Relaxed structures: amorphous SiO2/HfO2 with an oxide layer of 50% Tm and 50% W

Each slab has the added oxide between SiO2 below and HfO2 above. Learned potentials melted, quenched and relaxed it. DFT then relaxed only its middle, for up to 12 steps.

A slab (Hf24O114Si24Tm4W4), relaxed in r2SCAN:
170
Lattice="10.5 0 0 0 10.5 0 0 0 30" pbc="T T F"
O 8.543 4.627 5.333
O 1.223 1.496 5.365
O 0.797 4.043 5.357
O 10.306 6.548 5.355
O 3.434 2.932 5.649
O 5.775 4.204 5.594
O 0.224 9.252 5.693
Si 10.056 5 5.838
Si 1.808 2.898 5.973
Si 1.114 0.074 6.146
Si 7.151 4.893 6.157
O 6.842 6.506 6.189
O 2.092 7.518 6.186
Si 0.482 7.724 6.238
O 2.669 10.062 6.199
O 4.549 8.046 6.495
Si 4.738 3.371 6.551
Si 3.081 8.616 6.833
Si 5.918 7.465 7.127
O 5.706 2.26 7.322
O 0.391 0.531 7.514
O 10.038 4.964 7.469
O 1.788 3.089 7.611
O 7.397 4.171 7.604
O 6.677 8.809 7.608
O 8.363 1.619 7.699
O 4.088 4.281 7.748
O 0.072 7.45 7.813
Si 7.131 2.637 8.089
Si 9.507 0.617 8.321
O 5.611 6.534 8.419
O 2.691 8.867 8.399
O 8.942 9.605 8.426
Si 2.647 4.184 8.483
O 1.87 5.605 8.473
Si 0.286 5.98 8.493
Si 7.537 9.067 8.954
O 7.062 2.725 9.704
O 7.739 7.66 9.743
O 6.763 10.251 9.72
O 9.872 1.144 9.833
O 10.102 6.079 9.997
Si 2.926 8.894 9.968
O 2.715 3.738 10.05
O 4.208 9.767 10.413
O 1.642 9.657 10.611
Si 8.933 7.148 10.656
O 2.998 7.452 10.736
Si 5.637 10.314 10.848
O 9.666 8.548 11.007
Si 6.86 2.291 11.229
O 5.511 1.364 11.301
Si 9.7 1.423 11.417
Si 2.938 4.043 11.617
Si 0.466 9.233 11.63
O 8.094 1.375 11.782
O 10.186 2.892 11.856
O 4.375 4.734 11.864
O 8.562 6.212 11.901
O 1.894 5.399 12.02
O 6.288 9.412 12.043
O 10.493 0.185 12.244
O 6.692 3.57 12.197
Tm 10.218 4.908 12.241
Si 2.398 7.009 12.164
O 1.097 7.955 12.495
O 2.648 2.799 12.557
Si 5.618 4.587 12.872
O 6.305 6.024 13.182
O 3.421 7.096 13.396
Tm 2.923 1.039 13.75
O 7.768 8.197 13.687
O 5.075 0.349 13.773
W 6.385 9.65 13.887
O 9.632 5.878 14.129
W 7.904 6.405 14.167
O 5.101 4.034 14.326
O 2.845 9.489 14.314
Si 3.575 8.127 14.667
O 5.295 8.443 14.816
O 7.512 0.065 14.922
O 7.55 4.566 14.898
O 1.107 1.174 15.159
O 3.786 1.808 15.562
Si 6.188 3.992 15.553
O 7.421 6.929 15.821
O 3.51 7.339 16.05
O 6.354 2.546 16.183
O 9.687 2.42 16.688
Tm 7.744 1.171 16.76
W 0.579 1.315 16.816
Tm 5.505 7.113 16.769
O 5.682 4.92 16.854
O 9.683 10.393 17.04
O 5.399 0.115 17.204
W 3.889 1.199 17.187
O 2.542 10.424 17.206
O 2.032 2.415 17.476
O 4.407 2.626 18.405
O 6.765 7.979 18.461
O 7.604 2.898 18.704
O 7.552 0.151 18.842
O 0.449 5.569 18.813
O 4.013 8.261 18.768
O 0.586 8.422 18.816
O 0.645 0.507 18.857
Hf 5.803 4.249 18.887
O 3.915 5.318 18.866
O 7.502 5.438 18.891
O 0.329 3.148 19.049
Hf 2.071 4.271 19.01
Hf 9.475 9.678 18.966
O 3.952 0.281 19.206
Hf 2.289 9.492 19.205
Hf 5.679 9.514 19.198
Hf 9.17 4.245 19.307
O 9.052 8.05 20.192
Hf 3.962 6.838 20.336
Hf 0.445 6.941 20.3
Hf 7.336 6.94 20.266
Hf 7.514 1.646 20.359
O 2.394 2.846 20.422
Hf 0.524 1.74 20.472
Hf 4.115 1.782 20.474
O 5.797 2.888 20.53
O 2.255 7.998 20.621
O 9.346 0.302 20.73
O 5.695 5.534 20.701
O 5.675 8.111 20.737
O 5.833 0.336 20.84
O 9.137 2.845 20.786
O 2.152 5.491 20.762
O 9.247 5.578 20.841
O 2.114 0.267 20.884
O 0.467 1.434 22.49
O 3.974 1.431 22.485
O 7.479 1.431 22.485
O 0.477 6.686 22.499
O 3.983 6.685 22.49
O 7.478 6.684 22.494
O 0.475 4.16 22.688
O 3.978 4.157 22.676
O 7.477 4.156 22.685
O 0.473 9.406 22.691
O 3.974 9.405 22.684
O 7.477 9.403 22.686
Hf 2.224 0.023 22.973
Hf 5.726 0.019 22.968
Hf 9.223 0.023 22.974
Hf 2.228 5.276 22.974
Hf 5.728 5.275 22.973
Hf 9.225 5.276 22.98
Hf 0.474 2.688 24.075
Hf 3.976 2.688 24.067
Hf 7.474 2.683 24.071
Hf 0.475 7.939 24.084
Hf 3.977 7.937 24.077
Hf 7.475 7.936 24.081
O 2.223 1.396 24.441
O 5.726 1.392 24.437
O 9.221 1.393 24.448
O 2.234 6.644 24.449
O 2.229 3.836 24.497
O 5.723 3.833 24.497
O 9.223 3.835 24.505
O 5.727 6.641 24.45
O 9.225 6.643 24.456
O 2.225 9.087 24.505
O 5.725 9.085 24.5
O 9.223 9.087 24.509

A slab (Hf24O114Si24Tm4W4), relaxed in r2SCAN:
170
Lattice="10.5 0 0 0 10.5 0 0 0 30" pbc="T T F"
O 4.267 8.167 5.249
O 5.078 5.465 5.302
O 4.216 2.88 5.377
O 3.462 0.288 5.492
O 9.48 2.924 5.689
O 6.843 3.628 5.741
O 1.594 2.156 5.771
Si 5.203 6.975 5.928
O 1.657 8.867 5.888
Si 3.172 1.799 6.048
Si 5.261 3.991 6.002
O 6.788 7.422 6.03
Si 3.259 9.254 5.999
O 10.28 0.239 6.124
O 8.656 5.58 6.211
Si 0.085 1.847 6.32
Si 8.335 3.964 6.316
O 9.494 8.159 6.26
Si 0.212 9.227 6.611
Si 8.275 7.118 6.692
O 4.516 6.729 7.367
O 4.916 3.97 7.614
O 3.715 9.208 7.569
O 3.427 1.845 7.659
O 0.013 2.103 7.921
O 8.313 3.641 7.896
O 0.502 9.185 8.229
O 8.092 7.309 8.312
Si 3.869 7.798 8.367
Si 4.4 2.756 8.588
Si 9.313 2.744 8.79
O 2.362 7.375 8.795
O 5.733 1.923 8.982
O 8.346 1.62 9.442
Si 1.121 8.229 9.357
O 4.699 7.967 9.717
O 10.385 7.263 9.789
Si 8.771 7.517 9.771
O 3.58 3.283 9.878
Si 6.882 1.745 10.084
O 10.006 3.475 10.055
O 8.433 9.018 10.277
O 1.588 9.211 10.529
O 8.187 6.388 10.805
O 6.654 3.224 10.863
O 6.735 0.484 11.052
O 2.533 1.168 11.086
Si 2.866 2.721 11.214
Si 10.437 3.471 11.611
Si 7.673 9.711 11.551
O 1.579 3.601 11.663
O 5.067 5.503 11.656
Si 2.24 10.141 11.667
Tm 4.856 7.934 11.809
W 5.71 3.952 12.263
O 9.629 4.687 12.297
Si 8.649 5.987 12.297
O 6.747 8.649 12.255
O 3.526 9.499 12.298
O 10.08 2.127 12.45
O 4.084 2.925 12.375
O 8.83 10.336 12.518
O 1.019 10.381 12.731
Si 10.122 0.615 13.018
O 9.477 7.215 12.961
O 7.217 5.559 13.091
O 6.51 2.864 13.477
O 1.552 6.842 13.924
O 4.904 7.114 13.92
O 5.082 4.692 14.233
Si 0.015 7.071 14.229
Si 6.066 6.056 14.262
O 10.173 0.538 14.691
Tm 4.803 2.271 14.653
O 5.458 0.413 15.023
O 9.77 5.819 14.981
Tm 3.193 6.011 15.013
O 10.28 8.403 15.219
O 6.856 6.46 15.586
Si 0.323 9.857 15.657
O 10.412 2.761 15.98
O 1.457 4.981 15.973
O 1.895 9.883 16.016
O 7.922 1.532 16.107
O 3.172 2.872 16.108
W 10.258 4.639 16.404
O 3.23 7.66 16.352
Si 9.483 1.526 16.534
O 8.35 4.231 16.483
O 7.564 9.223 16.571
Hf 6.376 0.25 16.683
O 5.572 2.569 16.7
O 4.26 5.144 16.87
O 10.109 0.021 17.012
Hf 7.886 7.379 16.986
O 9.636 6.355 17.396
W 3.029 9.072 17.391
O 4.467 10.086 17.407
W 4.017 3.401 17.586
Hf 7.318 3.119 17.698
O 9.197 2.025 18.103
O 0.135 4.321 18.225
O 6.606 7.24 18.457
O 6.828 1.193 18.632
O 1.687 9.525 18.638
O 3.466 1.971 18.692
O 5.75 4.082 18.715
O 3.126 4.522 18.927
Tm 4.752 6.149 18.867
O 3.596 7.989 18.87
O 8.987 8.131 19.087
O 8.263 4.337 19.232
Hf 9.876 6.044 19.417
Hf 10.097 9.872 19.458
Hf 9.909 2.928 19.73
O 1.199 6.649 19.798
O 0.654 1.326 19.895
Hf 2.581 1.221 20.402
Hf 7.231 7.824 20.432
Hf 2.324 8.232 20.546
Hf 6.88 0.852 20.634
O 0.277 4.438 20.636
O 6.177 9.507 20.56
Hf 6.856 4.255 20.745
Hf 2.209 4.838 20.652
O 6.055 6.154 20.666
O 8.692 10.316 20.791
O 0.589 9.149 20.865
O 5.879 2.598 20.971
O 3.339 9.976 21.032
O 8.498 2.715 21.105
O 3.026 2.971 21.136
O 3.389 6.426 21.077
O 8.704 6.411 21.058
O 2.172 1.114 22.739
O 7.422 1.111 22.74
O 2.172 4.612 22.741
O 7.419 4.613 22.741
O 2.172 8.113 22.738
O 7.422 8.109 22.739
O 4.7 1.113 22.94
O 9.952 1.11 22.939
O 4.7 4.616 22.939
O 9.95 4.608 22.94
O 4.701 8.114 22.938
O 9.95 8.111 22.937
Hf 3.589 2.864 23.224
Hf 8.839 2.859 23.225
Hf 3.588 6.365 23.224
Hf 8.839 6.36 23.224
Hf 3.589 9.862 23.224
Hf 8.84 9.861 23.224
Hf 0.928 1.109 24.327
Hf 6.175 1.112 24.326
Hf 0.926 4.608 24.327
Hf 6.174 4.613 24.328
Hf 0.925 8.109 24.326
Hf 6.177 8.111 24.326
O 2.223 2.86 24.697
O 7.47 2.861 24.696
O 2.223 6.363 24.698
O 7.474 6.364 24.698
O 10.283 6.359 24.749
O 2.223 9.861 24.697
O 7.472 9.864 24.696
O 5.029 2.865 24.752
O 10.282 2.858 24.752
O 5.032 6.365 24.751
O 5.031 9.862 24.751
O 10.282 9.859 24.751

A slab (Hf24O114Si24Tm4W4), relaxed in r2SCAN:
170
Lattice="10.5 0 0 0 10.5 0 0 0 30" pbc="T T F"
O 6.141 0.869 5.181
O 4.824 8.987 5.302
O 6.362 3.542 5.408
O 5.346 5.989 5.359
O 8.602 1.873 5.468
O 3.577 0.885 5.801
Si 7.016 2.098 5.808
Si 4.957 0.007 5.909
O 0.947 1.643 5.942
O 10.083 3.88 5.931
O 1.465 5.712 6.035
O 9.335 6.486 5.992
Si 5.143 7.518 5.969
Si 9.977 2.309 6.277
Si 5.979 4.816 6.338
O 6.708 7.78 6.449
Si 10.425 5.354 6.487
Si 2.174 0.802 6.622
O 1.809 9.721 6.594
O 3.753 7.246 6.832
Si 7.979 6.825 6.867
O 7.331 5.355 7.057
Si 2.366 6.455 7.186
O 6.782 2.084 7.421
O 5.356 10.391 7.507
O 5.014 4.557 7.618
O 1.222 7.476 7.731
O 9.706 1.882 7.823
Si 1.21 9.049 7.941
O 10.347 5.186 8.103
O 2.41 1.189 8.218
O 8.545 7.534 8.187
O 10.334 9.829 8.216
Si 6.513 0.741 8.278
O 2.702 5.34 8.313
O 7.905 10.429 8.296
Si 9.359 0.531 8.658
Si 4.13 4.897 8.934
O 2.115 9.375 9.262
Si 2.547 0.403 9.607
Si 9.957 5.133 9.689
O 6.228 1.211 9.767
O 4.702 6.126 9.823
Si 8.388 7.519 9.822
O 3.997 3.617 9.943
O 8.592 5.928 10.078
O 9.534 0.858 10.237
O 0.723 5.918 10.307
O 3.939 0.26 10.358
O 6.968 8.056 10.395
O 1.644 1.409 10.48
O 9.771 3.805 10.645
O 9.503 8.326 10.697
Si 5.303 0.78 10.999
Si 0.315 0.96 11.246
Si 4.412 6.194 11.425
Si 4.272 3.444 11.548
O 0.738 9.983 11.732
Si 1.249 6.036 11.804
O 2.842 6.075 11.752
Si 6.291 8.484 11.824
O 5.939 10.074 11.831
O 5.113 2.114 11.89
O 5.029 4.804 12.048
O 4.96 7.572 11.996
Si 10.351 8.674 12.062
Si 9.972 3.563 12.27
O 0.085 2.059 12.402
O 2.858 3.313 12.354
O 0.75 7.396 12.469
O 0.68 4.716 12.658
O 7.161 8.29 13.13
O 8.761 3.599 13.32
O 9.607 9.121 13.388
W 2.431 3.837 14.12
O 8.157 1.087 14.207
Hf 8.004 9.606 14.351
O 3.053 5.437 14.542
O 3.567 2.762 14.91
W 8.047 2.81 15.053
O 0.96 3.576 15.05
O 6.141 9.837 15.303
O 7.712 4.597 15.488
O 6.463 2.365 15.78
O 8.537 8.566 16.027
O 9.261 2.545 16.317
O 3.486 8.568 16.341
O 5.705 7.282 16.389
O 0.696 8.141 16.391
Tm 3.761 6.24 16.461
W 5.321 9.06 16.664
Tm 4.446 2.473 16.866
O 4.998 4.607 17.056
O 9.316 6.038 17.219
W 9.642 7.783 17.227
O 4.539 0.3 17.297
Tm 0.496 3.713 17.277
Hf 6.938 5.055 17.328
O 2.017 5.37 17.325
O 2.247 2.507 17.451
Hf 2.101 8.903 17.821
O 0.911 10.485 17.904
O 6.143 9.164 18.246
O 7.324 3.602 18.532
O 3.444 7.381 18.712
O 9.073 8.731 18.689
O 7.056 6.406 18.765
O 0.751 7.62 18.797
Hf 2.018 1.308 19.023
O 0.074 2.213 18.987
Tm 9.328 0.416 19.106
O 4.103 2.07 19.117
O 7.215 1.016 19.233
Hf 1.965 5.928 19.23
Hf 5.348 0.321 19.367
O 0.424 4.705 19.411
O 3.016 9.935 19.401
O 3.211 4.894 20.256
Hf 7.255 2.759 20.428
O 0.077 10.049 20.512
Hf 7.202 5.924 20.599
Hf 10.401 3.296 20.729
O 5.861 4.274 20.718
Hf 3.963 8.128 20.656
Hf -0.001 8.175 20.675
Hf 4.07 3.275 20.782
O 8.618 4.325 20.804
O 5.206 9.564 20.815
O 1.977 2.25 20.913
O 5.536 1.73 21.145
O 9.018 1.782 21.064
O 8.909 7.03 21.146
O 1.907 7.273 21.072
O 5.435 6.886 21.159
O 0.218 3.013 22.807
O 3.711 3.016 22.805
O 7.219 3.013 22.804
O 0.216 8.262 22.802
O 3.711 8.265 22.802
O 7.219 8.263 22.799
O 0.22 0.486 22.997
O 3.719 0.49 22.996
O 7.22 0.488 22.998
O 0.222 5.735 22.998
O 3.719 5.739 22.997
O 7.221 5.737 22.991
Hf 1.969 1.607 23.289
Hf 5.471 1.605 23.288
Hf 8.971 1.604 23.289
Hf 1.969 6.856 23.288
Hf 5.471 6.854 23.283
Hf 8.972 6.854 23.285
Hf 0.22 4.269 24.391
Hf 3.719 4.272 24.388
Hf 7.221 4.271 24.384
Hf 0.22 9.518 24.387
Hf 3.719 9.521 24.386
Hf 7.22 9.517 24.385
O 1.971 0.171 24.816
O 5.47 0.169 24.814
O 8.971 0.167 24.816
O 1.969 2.98 24.761
O 5.469 2.98 24.756
O 8.97 2.977 24.76
O 1.972 5.422 24.818
O 5.473 5.42 24.812
O 8.969 5.42 24.814
O 1.967 8.229 24.757
O 5.47 8.229 24.751
O 8.969 8.226 24.754

A slab (Hf24O114Si24Tm4W4), relaxed in r2SCAN:
170
Lattice="10.5 0 0 0 10.5 0 0 0 30" pbc="T T F"
O 1.266 4.502 5.28
O 0.423 7.21 5.389
O 9.204 5.132 5.457
O 2.024 1.841 5.606
O 6.231 4.824 5.645
O 7.524 7.031 5.714
O 1.295 9.807 5.673
Si 0.225 5.643 5.845
O 9.134 9.117 5.828
O 6.347 9.361 5.795
O 3.734 3.728 5.989
Si 2.143 3.384 6.109
Si 7.704 5.474 6.052
Si 0.193 8.676 6.114
O 3.873 10.435 6.197
Si 2.305 0.413 6.339
Si 7.675 8.526 6.275
Si 4.957 4.532 6.674
Si 5.14 9.681 6.87
O 4.251 5.845 7.312
O 0.579 5.734 7.439
O 7.866 5.01 7.6
O 4.654 8.32 7.609
O 1.551 3.405 7.651
O 0.396 8.59 7.705
O 2.048 0.667 7.923
O 5.615 3.677 7.89
O 7.579 8.41 7.901
O 5.914 10.472 8.072
O 7.849 2.363 8.339
Si 7.139 3.821 8.419
Si 4.088 7.032 8.399
Si 1.022 4.642 8.563
O 2.556 7.418 8.75
Si 7.001 9.549 8.895
Si 1.189 8.236 9.053
O 8.31 10.424 9.251
Si 2.417 0.303 9.49
O 10.234 4.317 9.467
O 2.22 5.051 9.52
Si 8.325 1.477 9.649
O 4.542 6.269 9.814
O 3.851 10.081 9.794
O 6.995 4.297 9.946
O 1.382 9.628 9.865
O 0.256 7.384 10.034
O 9.816 1.897 10.105
O 6.255 9.077 10.255
O 2.413 1.597 10.45
O 8.45 6.407 10.492
Si 3.349 5.392 10.639
Si 10.188 3.321 10.741
O 7.351 1.698 10.914
Si 4.853 9.746 11.018
Si 7.82 5.042 11.074
O 3.654 3.855 11.203
Si 9.717 7.162 11.225
Si 2.524 2.74 11.591
O 1.024 3.415 11.592
O 8.951 3.944 11.644
O 5.187 0.653 11.78
O 2.86 6.277 11.85
O 8.886 8.429 11.855
O 4.644 8.561 12.042
Tm 6.561 7.678 12.221
Si 6.681 1.084 12.267
O 7.06 5.456 12.405
O 10.363 6.351 12.418
O 10.029 0.414 12.503
O 7.368 10.148 12.656
Si 8.995 9.815 12.8
O 2.597 2.248 13.155
Tm 1.63 6.584 13.436
O 6.848 2.114 13.482
Tm 8.126 3.835 13.769
O 5.496 4.209 14.047
O 1.23 8.606 14.093
O 1.803 4.628 14.236
O 6.839 7.937 14.203
O 10.099 3.089 14.331
O 9.1 9.223 14.423
W 1.378 2.92 14.502
O 0.995 0.86 14.925
O 8.661 5.527 14.974
Si 7.715 8.693 15.274
O 4.779 1.448 15.365
W 5.596 3.095 15.367
W 0.563 9.699 15.353
O 7.328 3.146 16.003
O 7.044 9.956 16.014
O 1.932 2.855 16.157
O 0.187 6.927 16.318
O 7.993 7.606 16.509
O 4.743 3.967 16.647
W 9.265 5.851 16.593
O 4.413 8.873 16.747
O 1.717 9.319 16.675
Hf 5.326 0.071 16.753
O 9.8 9.552 16.79
O 10.087 4.288 17.084
O 7.811 5.31 17.8
O 6.004 1.685 18.098
Hf 0.347 8.525 18.138
Hf 7.548 3.203 18.215
O 3.855 0.432 18.309
O 9.171 1.742 18.279
Tm 4.026 2.965 18.404
O 9.464 6.96 18.424
O 5.545 7.011 18.475
Hf 7.442 7.909 18.476
Hf 0.242 3.055 18.648
O 2.222 7.565 18.574
Hf 4.077 8.503 18.644
O 2.038 2.247 18.689
O 6.097 9.486 18.773
O 6.061 3.915 19.344
O 8.739 9.247 19.269
O 3.625 4.821 19.414
O 0.75 10.015 19.427
O 8.914 3.812 19.641
O 0.729 4.769 19.567
Hf 9.241 0.537 19.928
Hf 2.348 0.641 19.922
Hf 5.524 0.579 19.937
Hf 5.461 5.684 19.957
Hf 9.342 5.715 20.019
Hf 2.177 6.117 19.99
O 7.454 6.748 20.293
O 3.873 9.735 20.349
O 7.42 1.393 20.399
O 0.349 1.825 20.471
O 4.041 1.932 20.471
O 0.389 7.094 20.526
O 3.969 7.084 20.509
O 2.187 0.603 22.101
O 5.693 0.599 22.106
O 9.183 0.602 22.104
O 5.695 5.849 22.104
O 2.192 5.857 22.101
O 9.191 5.852 22.101
O 2.192 3.127 22.302
O 5.692 3.124 22.309
O 9.19 3.128 22.305
O 2.19 8.379 22.286
O 5.689 8.373 22.294
O 9.187 8.377 22.291
Hf 0.439 2.013 22.59
Hf 3.94 2.013 22.596
Hf 7.441 2.01 22.597
Hf 0.438 7.262 22.579
Hf 3.938 7.26 22.584
Hf 7.439 7.258 22.584
Hf 2.192 4.599 23.687
Hf 5.694 4.595 23.691
Hf 9.194 4.598 23.689
Hf 2.188 9.843 23.68
Hf 5.69 9.841 23.684
Hf 9.188 9.841 23.683
O 0.435 0.632 24.055
O 3.935 0.631 24.058
O 7.437 0.63 24.064
O 0.443 3.447 24.118
O 3.941 3.447 24.123
O 7.443 3.445 24.125
O 0.441 5.888 24.052
O 3.939 5.886 24.056
O 7.444 5.886 24.059
O 0.44 8.692 24.106
O 3.936 8.691 24.11
O 7.439 8.689 24.111

A slab (Hf24O114Si24Tm4W4), relaxed in r2SCAN:
170
Lattice="10.5 0 0 0 10.5 0 0 0 30" pbc="T T F"
O 4.432 2.27 5.283
O 1.666 3.479 5.4
O 6.175 0.134 5.569
O 9.395 3.806 5.627
O 7.003 2.709 5.701
Si 5.783 1.675 6.01
Si 3.135 2.977 6.016
O 8.606 9.774 5.952
O 7.207 5.324 6.243
O 6.801 7.912 6.225
O 0.163 8.031 6.275
Si 0.353 3.848 6.351
Si 7.929 3.869 6.354
Si 7.053 9.508 6.395
O 0.58 0.2 6.509
O 3.737 4.37 6.581
O 2.503 6.864 6.728
Si 10.016 9.482 6.692
O 2.725 1.775 7.022
O 0.433 5.36 6.968
Si 6.63 6.561 7.13
Si 0.928 6.899 7.181
Si 3.577 5.791 7.327
O 5.041 6.431 7.419
Si 1.262 1.297 7.511
O 0.365 2.667 7.498
O 5.627 1.62 7.645
O 8.175 3.65 7.94
O 6.676 9.743 7.968
O 9.646 9.429 8.26
O 7.392 6.573 8.575
Si 6.426 0.661 8.702
O 0.65 7.372 8.736
O 2.892 5.455 8.758
O 1.536 0.612 8.94
O 7.923 1.244 8.965
Si 8.021 2.809 9.22
Si 10.127 8.406 9.428
O 6.575 3.315 9.837
O 9.274 3.082 10.168
Si 7.824 6.53 10.179
O 9.103 7.462 10.177
O 5.843 0.915 10.272
Si 3.063 6.08 10.281
O 4.473 6.86 10.268
O 2.962 2.109 10.449
Si 1.92 0.859 10.483
O 0.298 9.153 10.674
O 2.097 7.214 11.003
Si 6.141 2.364 11.093
O 8.213 5.197 11.094
O 6.797 7.363 11.072
O 2.552 9.991 11.132
O 3.08 4.739 11.183
O 0.679 1.403 11.384
Si 1.606 8.695 11.515
Si 3.295 3.202 11.596
Si 8.725 3.702 11.556
Si 5.291 7.346 11.581
O 4.859 2.879 11.937
O 7.491 2.671 12.049
O 4.911 8.907 12.013
O 10.011 3.527 12.54
Si 0.691 2.378 12.681
O 2.219 2.984 12.818
O 4.968 6.481 12.852
O 1.241 8.687 13.1
O 6.455 0.219 13.637
W 5.006 9.787 13.63
O 3.617 0.357 13.809
O 7.452 8.129 13.934
O 0.457 1.48 13.998
O 2.325 6.826 14.553
Si 1.348 8.063 14.62
O 5.605 4.444 14.762
Tm 4.314 6.313 14.773
Tm 9.076 1.156 15.043
O 4.867 8.685 15.07
O 9.226 3.354 15.156
O 8.49 5.944 15.32
O 10.366 7.744 15.326
O 7.045 1.999 15.369
W 8.325 7.855 15.376
Tm 2.22 1.072 15.524
O 4.267 2.224 15.747
O 1.781 9.286 15.687
W 5.821 3.143 15.939
O 8.875 9.619 15.851
W 8.976 4.528 16.419
O 0.09 0.863 16.53
O 0.194 5.053 16.741
O 7.15 7.729 16.711
O 3.953 6.927 16.852
O 7.165 4.112 17.017
O 1.949 2.59 17.055
Hf 0.158 9.328 17.145
O 4.36 4.289 17.158
O 3.504 0.441 17.395
Tm 4.324 9.016 17.358
O 9.273 3.154 17.822
O 5.838 2.066 17.908
Si 4.144 5.72 17.892
Hf 3.748 2.364 18.031
O 8.783 6.04 18.248
O 1.128 7.6 18.232
Hf 0.471 2.026 18.397
O 9.244 8.716 18.527
Hf 0.188 5.813 18.611
O 6.015 9.12 18.619
O 1.027 10.424 18.591
O 2.709 5.623 18.734
O 5.51 6.161 18.681
Hf 7.608 2.386 18.839
O 9.144 0.981 18.963
Hf 7.495 7.628 18.955
O 0.7 3.939 19.352
O 2.344 2.108 19.533
O 3.452 9.009 19.486
O 4.249 3.736 19.814
O 7.284 3.818 20.033
Hf 2.241 7.52 20.027
Hf 9.607 9.947 20.24
Hf 2.284 0.119 20.255
Hf 2.406 4.321 20.39
Hf 5.833 5.037 20.353
Hf 5.941 10.185 20.35
O 7.144 1.18 20.543
O 7.718 9.066 20.501
O 0.881 6.105 20.626
O 7.232 6.5 20.646
O 0.904 8.917 20.642
O 4.193 0.747 20.754
O 0.465 1.015 20.821
O 3.82 6.238 20.851
O 2.29 5.008 22.404
O 5.789 5.011 22.402
O 9.299 5.009 22.404
O 2.291 10.258 22.403
O 5.793 10.262 22.403
O 9.299 10.258 22.404
O 2.291 2.286 22.599
O 5.788 2.289 22.596
O 9.288 2.286 22.601
O 2.287 7.536 22.603
O 5.787 7.538 22.599
O 9.285 7.535 22.602
Hf 0.539 1.173 22.887
Hf 4.039 1.175 22.886
Hf 7.537 1.176 22.888
Hf 0.537 6.423 22.89
Hf 4.037 6.425 22.888
Hf 7.536 6.425 22.89
Hf 2.29 3.76 23.988
Hf 5.788 3.76 23.987
Hf 9.291 3.76 23.988
Hf 2.288 9.011 23.989
Hf 5.788 9.011 23.988
Hf 9.289 9.009 23.988
O 0.54 2.614 24.41
O 4.04 2.614 24.413
O 7.536 2.615 24.412
O 0.541 5.054 24.363
O 4.038 5.056 24.361
O 7.539 5.054 24.358
O 0.536 7.863 24.413
O 4.039 7.865 24.414
O 7.534 7.864 24.416
O 0.54 10.303 24.361
O 4.038 10.305 24.359
O 7.54 10.305 24.358
